Relaxed structures from a DFT study of B on N's site in BN (F-43m)

They can include metastable forms and reference structures, such as a clean host or a free molecule. Learned potentials proposed many of the starting structures, and made any amorphous part.

A periodic cell (129 B and 127 N atoms, charge -2), relaxed in HSE06:
256
Lattice="-7.1926 7.1926 7.1926 7.1926 -7.1926 7.1926 7.1926 7.1926 -7.1926" pbc="T T T"
B 7.195 5.396 -5.396
N 4.499 4.494 -4.495
N 6.294 6.297 -4.499
N 4.495 8.09 -4.496
B 3.599 3.593 -3.593
B 7.196 3.598 -3.596
B 5.398 5.396 -3.598
B 3.596 7.189 -3.594
B 5.392 8.989 -3.598
N 2.7 4.492 -2.694
N 6.295 4.507 -2.709
N 4.499 6.293 -2.696
N 2.709 8.089 -2.685
N 4.495 9.886 -2.698
B 7.193 1.799 -1.783
B 10.788 1.802 -1.8
B 1.801 3.593 -1.795
B 5.404 3.6 -1.802
B 8.992 3.598 -1.8
B 3.599 5.391 -1.795
B 7.196 5.394 -1.8
B 1.8 7.189 -1.798
B 5.396 7.19 -1.797
B 3.598 8.987 -1.796
N 0.898 0.897 -0.899
N 11.688 0.901 -0.899
N 2.691 2.698 -0.9
N 6.293 2.731 -0.933
N 9.897 2.703 -0.905
N 0.899 4.494 -0.895
N 4.494 4.501 -0.9
N 8.097 4.503 -0.905
N 2.698 6.293 -0.895
N 6.295 6.294 -0.899
N 0.898 8.09 -0.899
N 4.498 8.091 -0.896
N 2.696 9.886 -0.899
B 0.001 0.001 0.001
B 10.781 0.002 0.002
B 1.805 1.796 0.002
B 5.381 1.811 -0.013
B 8.975 1.799 -0.001
B 12.585 1.797 0.001
B 0.002 3.595 0.002
B 3.592 3.6 0.01
B 7.193 3.581 -0.001
B 1.796 5.396 0.004
B 5.396 5.387 0.002
B 3.597 7.19 0.002
B 7.192 7.191 0.001
B 1.796 8.989 -0.002
B 3.594 10.789 -0.004
B 1.798 12.585 -0.004
N 11.688 -0.899 0.901
N -0.899 0.899 0.899
N 2.697 0.899 0.899
B 6.293 0.899 0.899
N 9.889 0.899 0.899
N 0.898 2.697 0.901
N 4.461 2.731 0.899
N 8.125 2.731 0.899
N -0.9 4.495 0.899
N 2.685 4.507 0.901
N 6.293 4.495 0.899
N 0.895 6.297 0.9
N 4.495 6.294 0.901
N -0.9 8.092 0.899
N 2.697 8.092 0.899
N 0.895 9.886 0.898
N -0.9 11.688 0.899
N 2.685 11.676 0.897
B 7.193 -1.783 1.799
B 10.788 -1.8 1.802
B 1.805 0.002 1.796
B 5.381 -0.013 1.811
B 8.975 -0.001 1.799
B 12.585 0.001 1.797
B 0.001 1.797 1.797
B 3.611 1.799 1.799
B 7.205 1.811 1.811
B 10.781 1.796 1.796
B 1.798 3.598 1.802
B 5.393 3.581 1.799
B 8.994 3.6 1.788
B -0.002 5.396 1.8
B 3.594 5.394 1.802
B 7.19 5.387 1.796
B -1.798 7.193 1.799
B 1.796 7.194 1.8
B 5.395 7.191 1.797
B -0.001 8.99 1.799
B 3.597 8.993 1.796
B -1.797 10.787 1.8
B 1.796 10.787 1.794
N 2.691 -0.9 2.698
N 6.293 -0.933 2.731
N 9.897 -0.905 2.703
N 0.898 0.901 2.697
N 4.461 0.899 2.731
N 8.125 0.899 2.731
N -0.901 2.694 2.694
N 2.689 2.703 2.703
N 6.293 2.731 2.731
N 9.895 2.698 2.698
N 0.895 4.496 2.697
N 4.489 4.503 2.703
N 8.092 4.501 2.698
N -0.901 6.294 2.697
N 2.696 6.297 2.697
N 6.292 6.294 2.697
N -2.697 8.09 2.697
N 0.898 8.093 2.697
N 4.498 8.093 2.694
N -0.898 9.89 2.697
N 2.698 9.89 2.693
N 0.899 11.689 2.693
B 3.6 -3.593 3.593
B 7.196 -3.596 3.598
B 1.801 -1.795 3.592
B 5.404 -1.802 3.6
B 8.992 -1.8 3.598
B 0.002 0.002 3.595
B 3.592 0.01 3.6
B 7.193 -0.001 3.581
B 1.798 1.802 3.598
B 5.393 1.799 3.581
B 8.994 1.788 3.6
B -0.004 3.594 3.594
B 3.594 3.598 3.598
B 7.182 3.6 3.6
B 10.785 3.593 3.593
B -1.802 5.392 3.596
B 1.794 5.398 3.599
B 5.39 5.394 3.598
B 8.987 5.391 3.593
B -0.003 7.195 3.604
B 3.598 7.196 3.594
B 7.19 7.19 3.595
B -1.797 8.989 3.604
B 1.8 8.994 3.596
N 4.499 -4.495 4.494
N 2.7 -2.694 4.492
N 6.296 -2.709 4.507
N 0.899 -0.895 4.494
N 4.494 -0.9 4.501
N 8.097 -0.905 4.503
N -0.9 0.899 4.495
N 2.685 0.901 4.507
N 6.293 0.899 4.495
N 0.895 2.697 4.496
N 4.489 2.703 4.503
N 8.092 2.698 4.501
N -0.902 4.483 4.483
N 2.694 4.499 4.498
N 6.291 4.507 4.507
N 9.886 4.492 4.492
N -2.703 6.288 4.488
N 0.9 6.292 4.49
N 4.495 6.297 4.496
N 8.088 6.293 4.494
N -0.9 8.092 4.496
N 2.709 8.094 4.483
N -2.699 9.891 4.49
N 0.904 9.895 4.488
B 7.195 -5.396 5.396
B 5.398 -3.598 5.396
B 3.6 -1.795 5.391
B 7.196 -1.8 5.394
B 1.796 0.004 5.396
B 5.396 0.002 5.387
B -0.002 1.8 5.396
B 3.594 1.802 5.394
B 7.19 1.796 5.387
B -1.802 3.596 5.392
B 1.794 3.599 5.398
B 5.39 3.598 5.394
B 8.987 3.593 5.391
B -3.599 5.392 5.392
B -0.011 5.391 5.391
B 3.593 5.398 5.398
B 7.188 5.396 5.396
B -1.799 7.192 5.409
B 1.802 7.203 5.39
B 5.392 7.194 5.396
B -3.601 8.98 5.391
N 6.294 -4.499 6.297
N 4.499 -2.696 6.293
N 2.698 -0.895 6.293
N 6.295 -0.899 6.294
N 0.895 0.9 6.297
N 4.495 0.901 6.294
N -0.901 2.697 6.294
N 2.696 2.697 6.297
N 6.292 2.697 6.294
N -2.703 4.488 6.288
N 0.9 4.49 6.292
N 4.495 4.496 6.297
N 8.088 4.494 6.293
N -4.504 6.288 6.288
N -0.9 6.26 6.26
N 2.702 6.292 6.292
N 6.292 6.297 6.297
N -2.731 8.091 6.26
N 0.932 8.092 6.26
B 3.596 -3.594 7.189
B 1.8 -1.798 7.189
B 5.396 -1.797 7.19
B 3.597 0.002 7.19
B 7.192 0.001 7.191
B -1.798 1.799 7.193
B 1.796 1.8 7.194
B 5.395 1.797 7.191
B -0.003 3.604 7.195
B 3.598 3.594 7.197
B 7.19 3.595 7.19
B -1.799 5.409 7.192
B 1.802 5.39 7.203
B 5.392 5.396 7.194
B -3.582 7.192 7.192
B 0.012 7.18 7.18
N 4.496 -4.496 8.09
N 2.709 -2.685 8.089
N 0.898 -0.899 8.09
N 4.498 -0.896 8.091
N -0.9 0.899 8.092
N 2.697 0.899 8.092
N -2.698 2.697 8.09
N 0.898 2.697 8.093
N 4.498 2.694 8.093
N -0.9 4.496 8.092
N 2.709 4.483 8.094
N -6.295 6.294 8.09
N -2.731 6.26 8.091
N 0.932 6.26 8.092
B 5.392 -3.598 8.989
B 3.598 -1.796 8.987
B 1.796 -0.002 8.989
B -0.001 1.799 8.99
B 3.597 1.796 8.993
B -1.797 3.604 8.989
B 1.8 3.596 8.994
B -3.601 5.391 8.98
N 4.495 -2.698 9.886
N 2.696 -0.899 9.886
N 0.895 0.898 9.886
N -0.898 2.697 9.89
N 2.698 2.693 9.89
N -2.699 4.49 9.891
N 0.904 4.488 9.895
B 3.594 -0.004 10.789
B -1.797 1.8 10.787
B 1.796 1.794 10.787
N -0.9 0.899 11.688
N 2.685 0.897 11.676
N 0.899 2.693 11.689
B 1.798 -0.004 12.585

The perfect supercell (128 B and 128 N atoms), relaxed in DD-r2SCAN (22.4% exact exchange):
256
Lattice="-7.1836 7.1836 7.1836 7.1836 -7.1836 7.1836 7.1836 7.1836 -7.1836" pbc="T T T"
B 7.183 5.388 -5.388
B 5.387 7.184 -5.388
N 4.489 4.49 -4.49
N 8.081 4.49 -4.49
N 6.285 6.286 -4.49
N 4.489 8.082 -4.49
B 3.591 3.592 -3.592
B 7.183 3.592 -3.592
B 5.387 5.388 -3.592
B 3.591 7.184 -3.592
N 4.489 2.694 -2.694
N 8.081 2.694 -2.694
N 2.693 4.49 -2.694
N 6.285 4.49 -2.694
N 4.489 6.286 -2.694
N 2.693 8.082 -2.694
B 3.591 1.796 -1.796
B 7.183 1.796 -1.796
B 10.775 1.796 -1.796
B 1.795 3.592 -1.796
B 5.387 3.592 -1.796
B 8.979 3.592 -1.796
B 3.591 5.388 -1.796
B 7.183 5.388 -1.796
B 1.795 7.184 -1.796
B 5.387 7.184 -1.796
B 3.591 8.98 -1.796
B 1.795 10.775 -1.796
N 0.897 0.898 -0.898
N 4.489 0.898 -0.898
N 8.081 0.898 -0.898
N 11.673 0.898 -0.898
N 2.693 2.694 -0.898
N 6.285 2.694 -0.898
N 9.877 2.694 -0.898
N 0.897 4.49 -0.898
N 4.489 4.49 -0.898
N 8.081 4.49 -0.898
N 2.693 6.286 -0.898
N 6.285 6.286 -0.898
N 0.897 8.082 -0.898
N 4.489 8.082 -0.898
N 2.693 9.877 -0.898
N 0.897 11.673 -0.898
B -0.001 0 0
B 3.591 0 0
B 7.183 0 0
B 10.775 0 0
B 1.795 1.796 0
B 5.387 1.796 0
B 8.979 1.796 0
B -0.001 3.592 0
B 3.591 3.592 0
B 7.183 3.592 0
B 1.795 5.388 0
B 5.387 5.388 0
B -0.001 7.184 0
B 3.591 7.184 0
B 1.795 8.98 0
B -0.001 10.775 0
N 0.897 -0.898 0.898
N 4.489 -0.898 0.898
N 8.081 -0.898 0.898
N 11.673 -0.898 0.898
N -0.899 0.898 0.898
N 2.693 0.898 0.898
N 6.285 0.898 0.898
N 9.877 0.898 0.898
N 0.897 2.694 0.898
N 4.489 2.694 0.898
N 8.081 2.694 0.898
N -0.899 4.49 0.898
N 2.693 4.49 0.898
N 6.285 4.49 0.898
N 0.897 6.286 0.898
N 4.489 6.286 0.898
N -0.899 8.082 0.898
N 2.693 8.082 0.898
N 0.897 9.878 0.898
N -0.899 11.673 0.898
B 3.591 -1.796 1.796
B 7.183 -1.796 1.796
B 10.775 -1.796 1.796
B 1.795 0 1.796
B 5.387 0 1.796
B 8.979 0 1.796
B -0.001 1.796 1.796
B 3.591 1.796 1.796
B 7.183 1.796 1.796
B 10.775 1.796 1.796
B -1.796 3.592 1.796
B 1.795 3.592 1.796
B 5.387 3.592 1.796
B 8.979 3.592 1.796
B -0.001 5.388 1.796
B 3.591 5.388 1.796
B 7.183 5.388 1.796
B -1.797 7.184 1.796
B 1.795 7.184 1.796
B 5.387 7.184 1.796
B -0.001 8.98 1.796
B 3.591 8.98 1.796
B -1.797 10.775 1.796
B 1.795 10.775 1.796
N 4.489 -2.694 2.694
N 8.081 -2.694 2.694
N 2.693 -0.898 2.694
N 6.285 -0.898 2.694
N 9.877 -0.898 2.694
N 0.897 0.898 2.694
N 4.489 0.898 2.694
N 8.081 0.898 2.694
N -0.899 2.694 2.694
N 2.693 2.694 2.694
N 6.285 2.694 2.694
N 9.877 2.694 2.694
N -2.694 4.49 2.694
N 0.897 4.49 2.694
N 4.489 4.49 2.694
N 8.081 4.49 2.694
N -0.899 6.286 2.694
N 2.693 6.286 2.694
N 6.285 6.286 2.694
N -2.694 8.082 2.694
N 0.897 8.082 2.694
N 4.489 8.082 2.694
N -0.899 9.878 2.694
N 2.693 9.877 2.694
B 3.591 -3.592 3.592
B 7.183 -3.592 3.592
B 1.795 -1.796 3.592
B 5.387 -1.796 3.592
B 8.979 -1.796 3.592
B -0.001 0 3.592
B 3.591 0 3.592
B 7.183 0 3.592
B -1.796 1.796 3.592
B 1.795 1.796 3.592
B 5.387 1.796 3.592
B 8.979 1.796 3.592
B -3.592 3.592 3.592
B -0.001 3.592 3.592
B 3.591 3.592 3.592
B 7.183 3.592 3.592
B -1.796 5.388 3.592
B 1.795 5.388 3.592
B 5.387 5.388 3.592
B -3.592 7.184 3.592
B -0.001 7.184 3.592
B 3.591 7.184 3.592
B -1.796 8.98 3.592
B 1.795 8.98 3.592
N 4.489 -4.49 4.49
N 8.081 -4.49 4.49
N 2.693 -2.694 4.49
N 6.285 -2.694 4.49
N 0.897 -0.898 4.49
N 4.489 -0.898 4.49
N 8.081 -0.898 4.49
N -0.899 0.898 4.49
N 2.693 0.898 4.49
N 6.285 0.898 4.49
N -2.694 2.694 4.49
N 0.897 2.694 4.49
N 4.489 2.694 4.49
N 8.081 2.694 4.49
N -4.49 4.49 4.49
N -0.899 4.49 4.49
N 2.693 4.49 4.49
N 6.285 4.49 4.49
N -2.694 6.286 4.49
N 0.897 6.286 4.49
N 4.489 6.286 4.49
N -4.49 8.082 4.49
N -0.899 8.082 4.49
N 2.693 8.082 4.49
B 7.183 -5.388 5.388
B 5.387 -3.592 5.388
B 3.591 -1.796 5.388
B 7.183 -1.796 5.388
B 1.795 0 5.388
B 5.387 0 5.388
B -0.001 1.796 5.388
B 3.591 1.796 5.388
B 7.183 1.796 5.388
B -1.796 3.592 5.388
B 1.795 3.592 5.388
B 5.387 3.592 5.388
B -3.592 5.388 5.388
B -0.001 5.388 5.388
B 3.591 5.388 5.388
B 7.183 5.388 5.388
B -5.388 7.184 5.388
B -1.796 7.184 5.388
B 1.795 7.184 5.388
B 5.387 7.184 5.388
N 6.285 -4.49 6.286
N 4.489 -2.694 6.286
N 2.693 -0.898 6.286
N 6.285 -0.898 6.286
N 0.897 0.898 6.286
N 4.489 0.898 6.286
N -0.899 2.694 6.286
N 2.693 2.694 6.286
N 6.285 2.694 6.286
N -2.694 4.49 6.286
N 0.897 4.49 6.286
N 4.489 4.49 6.286
N -4.49 6.286 6.286
N -0.899 6.286 6.286
N 2.693 6.286 6.286
N 6.285 6.286 6.286
B 5.387 -5.388 7.184
B 3.591 -3.592 7.184
B 1.795 -1.796 7.184
B 5.387 -1.796 7.184
B -0.001 0 7.184
B 3.591 0 7.184
B -1.797 1.796 7.184
B 1.795 1.796 7.184
B 5.387 1.796 7.184
B -3.592 3.592 7.184
B -0.001 3.592 7.184
B 3.591 3.592 7.184
B -5.388 5.388 7.184
B -1.796 5.388 7.184
B 1.795 5.388 7.184
B 5.387 5.388 7.184
N 4.489 -4.49 8.082
N 2.693 -2.694 8.082
N 0.897 -0.898 8.082
N 4.489 -0.898 8.082
N -0.899 0.898 8.082
N 2.693 0.898 8.082
N -2.694 2.694 8.082
N 0.897 2.694 8.082
N 4.489 2.694 8.082
N -4.49 4.49 8.082
N -0.899 4.49 8.082
N 2.693 4.49 8.082
B 3.591 -1.796 8.98
B 1.795 0 8.98
B -0.001 1.796 8.98
B 3.591 1.796 8.98
B -1.796 3.592 8.98
B 1.795 3.592 8.98
N 2.693 -0.898 9.878
N 0.897 0.898 9.878
N -0.899 2.694 9.878
N 2.693 2.694 9.878
B 1.795 -1.796 10.776
B -0.001 0 10.776
B -1.797 1.796 10.776
B 1.795 1.796 10.776
N 0.897 -0.898 11.674
N -0.899 0.898 11.674

A periodic cell (129 B and 127 N atoms, net moment 2 μB), relaxed in DD-r2SCAN (22.4% exact exchange):
256
Lattice="-7.1836 7.1836 7.1836 7.1836 -7.1836 7.1836 7.1836 7.1836 -7.1836" pbc="T T T"
B 7.186 5.4 -5.379
B 5.388 7.186 -5.386
N 8.085 4.493 -4.487
N 6.286 6.293 -4.484
N 4.49 8.082 -4.49
B 5.388 5.388 -3.593
B 3.595 7.182 -3.593
N 2.694 4.489 -2.694
N 6.285 4.489 -2.696
N 9.876 4.487 -2.694
N 4.49 6.285 -2.694
N 8.079 6.285 -2.694
N 2.697 8.079 -2.695
B 3.593 1.798 -1.797
B 7.182 1.797 -1.798
B 10.775 1.796 -1.796
B 1.796 3.592 -1.796
B 5.388 3.591 -1.798
B 8.977 3.59 -1.797
B 3.595 5.384 -1.797
B 7.181 5.386 -1.797
B 1.809 7.17 -1.798
B 5.387 7.183 -1.796
B 3.594 8.981 -1.795
B 1.806 10.786 -1.791
N 0.899 0.901 -0.897
N 4.494 0.903 -0.898
N 8.08 0.899 -0.898
N 11.673 0.899 -0.898
N 2.695 2.695 -0.898
N 6.285 2.694 -0.899
N 9.876 2.693 -0.898
N 0.897 4.489 -0.898
N 4.491 4.488 -0.898
N 8.076 4.485 -0.898
N 2.698 6.281 -0.898
N 6.284 6.284 -0.898
N 0.91 8.069 -0.895
N 4.49 8.082 -0.898
N 2.697 9.88 -0.897
N 0.944 11.72 -0.897
B 0.003 0.004 0.002
B 3.599 0.008 0
B 7.183 0.001 0
B 10.775 0.002 0
B 1.797 1.798 0
B 5.389 1.798 -0.001
B 8.978 1.796 0
B -0.001 3.591 0
B 3.592 3.592 0
B 7.181 3.59 -0.001
B 10.773 3.59 0
B 1.795 5.386 0
B 5.387 5.387 0
B 8.971 5.38 0
B 3.593 7.184 0
B 7.181 7.182 0
B 1.801 8.987 0.005
B 0.078 10.854 0.013
N 0.905 -0.888 0.901
N 4.493 -0.894 0.899
N 8.081 -0.898 0.897
N 11.672 -0.895 0.898
N -0.898 0.9 0.899
N 2.697 0.902 0.899
N 6.286 0.899 0.899
N 9.877 0.898 0.897
N 0.897 2.695 0.897
N 4.49 2.695 0.899
N 8.08 2.693 0.899
N -0.899 4.488 0.899
N 2.693 4.49 0.897
N 6.284 4.489 0.899
N 9.873 4.486 0.899
N 0.898 6.283 0.898
N 4.489 6.286 0.897
N 8.077 6.282 0.899
N -0.906 8.055 0.912
N 2.696 8.081 0.898
N 0.924 9.885 0.912
N -0.891 11.7 0.912
B 3.596 -1.793 1.798
B 1.798 0.004 1.798
B 5.388 0.001 1.796
B 8.981 -0.002 1.794
B -0.001 1.797 1.797
B 3.592 1.797 1.796
B 7.184 1.795 1.795
B 10.778 1.796 1.794
B -1.796 3.591 1.797
B 1.793 3.592 1.794
B 5.387 3.592 1.795
B 8.978 3.591 1.796
B -0.002 5.386 1.797
B 3.589 5.39 1.794
B 7.182 5.387 1.796
B -1.8 7.171 1.804
B 1.794 7.185 1.795
B 5.387 7.186 1.794
B -0.003 8.982 1.787
B 3.593 8.981 1.797
B 1.808 10.779 1.804
N 4.492 -2.694 2.695
N 8.08 -2.695 2.694
N 2.695 -0.896 2.695
N 6.286 -0.902 2.691
N 9.878 -0.899 2.693
N 0.897 0.9 2.695
N 4.49 0.899 2.696
N 8.083 0.896 2.692
N -0.899 2.694 2.695
N 2.689 2.695 2.691
N 6.285 2.694 2.696
N 9.881 2.693 2.691
N -2.694 4.487 2.695
N 0.897 4.489 2.694
N 4.487 4.492 2.692
N 8.08 4.489 2.696
N -0.899 6.278 2.7
N 2.692 6.287 2.693
N 6.284 6.29 2.691
N -2.698 8.078 2.697
N 0.897 8.082 2.692
N 4.49 8.082 2.694
N -0.899 9.878 2.688
N 2.701 9.878 2.7
B 3.594 -3.593 3.594
B 7.183 -3.592 3.593
B 1.796 -1.796 3.593
B 5.386 -1.799 3.592
B 8.981 -1.799 3.59
B -0.002 0.003 3.594
B 3.59 -0.001 3.593
B 7.186 -0.014 3.581
B -1.796 1.796 3.593
B 1.792 1.795 3.592
B 5.388 1.797 3.591
B 8.993 1.793 3.581
B -3.589 3.593 3.592
B -0.001 3.591 3.593
B 3.577 3.595 3.581
B 7.182 3.591 3.591
B -1.795 5.385 3.594
B 1.792 5.39 3.59
B 5.384 5.402 3.581
B -3.593 7.183 3.593
B -0.001 7.184 3.59
B 3.589 7.187 3.59
B -1.797 8.979 3.588
B 1.795 8.98 3.59
B 0 10.776 3.588
N 4.491 -4.49 4.492
N 8.08 -4.489 4.492
N 6.285 -2.695 4.491
N 4.487 -0.904 4.488
N 8.083 -0.902 4.489
N -0.899 0.899 4.492
N 2.687 0.895 4.488
N 6.285 0.885 4.482
N -2.693 2.694 4.491
N 0.896 2.694 4.491
N 4.476 2.694 4.482
N 8.094 2.694 4.482
N -4.484 4.492 4.488
N -0.898 4.488 4.492
N 2.689 4.492 4.489
N 6.285 4.503 4.482
N -2.692 6.286 4.49
N 0.896 6.287 4.49
N 4.487 6.29 4.489
N -4.49 8.084 4.49
N -0.898 8.083 4.488
N 2.692 8.083 4.49
N -2.694 9.878 4.488
N 0.896 9.877 4.488
B 7.262 1.717 5.317
B 5.309 3.67 5.317
B 7.183 -5.387 5.389
B 5.387 -3.593 5.389
B 3.586 -1.802 5.388
B 7.182 -1.798 5.389
B 1.79 -0.005 5.388
B 5.376 -0.01 5.392
B -0.002 1.796 5.389
B 3.581 1.785 5.392
B -1.795 3.592 5.389
B 1.793 3.591 5.389
B -3.587 5.393 5.388
B -0.001 5.388 5.388
B 3.577 5.402 5.386
B 7.194 5.398 5.392
B -5.383 7.189 5.388
B -1.794 7.186 5.387
B 1.792 7.187 5.387
B 5.388 7.186 5.389
N 6.285 -4.49 6.287
N 4.487 -2.697 6.286
N 2.677 -0.914 6.286
N 6.282 -0.902 6.286
N 0.895 0.896 6.286
N 4.443 0.851 6.286
N -0.899 2.694 6.287
N 2.69 2.691 6.286
N -2.692 4.492 6.286
N 0.897 4.49 6.286
N 4.476 4.503 6.288
N -4.474 6.302 6.286
N -0.897 6.287 6.286
N 2.688 6.291 6.286
N 6.288 6.289 6.286
B 6.285 2.694 6.373
B 5.388 -5.387 7.184
B 5.383 -1.8 7.186
B 3.567 -0.024 7.183
B 7.176 -0.006 7.189
B 5.308 1.717 7.197
B -1.796 1.797 7.184
B 1.792 1.792 7.186
B -3.589 3.596 7.186
B -0.001 3.591 7.184
B 3.585 3.585 7.189
B -5.364 5.412 7.183
B -1.795 5.389 7.184
B 1.793 5.388 7.184
B 5.394 5.394 7.189
N 4.49 -4.49 8.081
N 4.482 -0.908 8.085
N -0.899 0.898 8.081
N 2.683 0.891 8.085
N -2.693 2.694 8.082
N 0.896 2.693 8.082
N 4.463 2.687 8.096
N -4.48 4.497 8.085
N -0.898 4.489 8.081
N 2.69 4.49 8.082
B 3.589 -1.8 8.981
B 1.791 -0.002 8.981
B -0.001 1.796 8.98
B 3.579 1.793 8.988
B -1.796 3.592 8.98
B 1.793 3.591 8.981
B 5.39 3.589 8.971
B 0 5.385 8.977
B 3.592 5.387 8.979
N 2.692 -0.9 9.879
N 0.895 0.898 9.879
N -0.899 2.694 9.878
N 2.686 2.693 9.883
N 4.489 4.49 9.875
B 1.797 -1.795 10.776
B 0 0.003 10.776
B -1.796 1.796 10.777
B 1.793 1.797 10.778
B 3.591 3.591 10.774
N 0.9 -0.892 11.672
N -0.898 0.899 11.674
